Relaxed structures from a DFT study of C2 adsorbed on W(110)

They can include metastable forms and reference structures, such as a clean host or a free molecule. Learned potentials proposed many of the starting structures, and made any amorphous part.

A slab (C2W64), relaxed in rev-vdW-DF2 with the first 32 atoms held:
66
Lattice="10.9878 0 0 -3.6626 10.3594 0 0 0 20" pbc="T T F"
W 0 0 6
W 2.747 0 6
W 5.494 0 6
W 8.241 0 6
W -0.916 2.59 6
W 1.831 2.59 6
W 4.578 2.59 6
W 7.325 2.59 6
W -1.831 5.18 6
W 0.916 5.18 6
W 3.663 5.18 6
W 6.41 5.18 6
W -2.747 7.769 6
W 0 7.769 6
W 2.747 7.769 6
W 5.494 7.769 6
W 0.916 1.295 8.243
W 3.663 1.295 8.243
W 6.41 1.295 8.243
W 9.156 1.295 8.243
W 0 3.885 8.243
W 2.747 3.885 8.243
W 5.494 3.885 8.243
W 8.241 3.885 8.243
W -0.916 6.475 8.243
W 1.831 6.475 8.243
W 4.578 6.475 8.243
W 7.325 6.475 8.243
W -1.831 9.064 8.243
W 0.916 9.064 8.243
W 3.663 9.064 8.243
W 6.41 9.064 8.243
W 0 0 10.483
W 2.744 0.003 10.49
W 5.494 0 10.496
W 1.825 2.594 10.491
W 4.575 2.591 10.49
W 7.315 2.575 10.461
W 10.067 2.59 10.503
W -1.831 5.18 10.5
W 0.914 5.185 10.503
W 3.663 5.18 10.483
W 6.412 5.174 10.503
W -2.741 7.769 10.503
W 0.011 7.784 10.462
W 2.751 7.768 10.49
W 5.5 7.765 10.491
W 4.581 10.356 10.49
W 6.413 1.3 12.646
W 9.164 1.266 12.648
W 5.464 3.881 12.648
W 1.861 6.478 12.648
W -1.838 9.093 12.648
W 0.912 9.059 12.646
W 0.914 1.287 12.663
W 3.668 1.291 12.659
W 8.211 3.842 12.671
W 2.754 3.889 12.663
W -0.885 6.517 12.671
W 4.572 6.47 12.663
W 3.658 9.068 12.659
W 6.412 9.072 12.663
W 0.048 3.85 12.751
W 7.277 6.509 12.751
C -1.276 4.787 14.016
C 8.602 5.572 14.016

A slab (C2W64), relaxed in rev-vdW-DF2 with the first 32 atoms held:
66
Lattice="10.9878 0 0 -3.6626 10.3594 0 0 0 20" pbc="T T F"
W 0 0 6
W 2.747 0 6
W 5.494 0 6
W 8.241 0 6
W -0.916 2.59 6
W 1.831 2.59 6
W 4.578 2.59 6
W 7.325 2.59 6
W -1.831 5.18 6
W 0.916 5.18 6
W 3.663 5.18 6
W 6.41 5.18 6
W -2.747 7.769 6
W 0 7.769 6
W 2.747 7.769 6
W 5.494 7.769 6
W 0.916 1.295 8.243
W 3.663 1.295 8.243
W 6.41 1.295 8.243
W 9.156 1.295 8.243
W 0 3.885 8.243
W 2.747 3.885 8.243
W 5.494 3.885 8.243
W 8.241 3.885 8.243
W -0.916 6.475 8.243
W 1.831 6.475 8.243
W 4.578 6.475 8.243
W 7.325 6.475 8.243
W -1.831 9.064 8.243
W 0.916 9.064 8.243
W 3.663 9.064 8.243
W 6.41 9.064 8.243
W -0.004 0.011 10.507
W 8.247 0.003 10.495
W -0.913 2.587 10.491
W 1.819 2.589 10.488
W 4.558 2.599 10.469
W 7.335 2.6 10.478
W -1.83 5.18 10.497
W 0.915 5.179 10.497
W 3.663 5.18 10.48
W 6.409 5.18 10.48
W -2.735 7.771 10.488
W -0.002 7.773 10.491
W 2.737 7.759 10.478
W 5.515 7.76 10.469
W -0.912 10.348 10.507
W 1.825 10.357 10.495
W 6.27 1.408 12.63
W 8.227 3.885 12.637
W 1.845 6.474 12.637
W 3.802 8.95 12.63
W 0.867 1.279 12.679
W 3.575 1.354 12.653
W -0.034 3.851 12.654
W 2.725 3.887 12.661
W 5.463 3.917 12.656
W 4.609 6.442 12.656
W -0.882 6.508 12.654
W 7.347 6.472 12.661
W 6.497 9.005 12.654
W -1.783 9.08 12.679
W 9.029 1.193 12.811
W 1.043 9.166 12.811
C 7.504 0.292 14.006
C 2.567 10.067 14.006
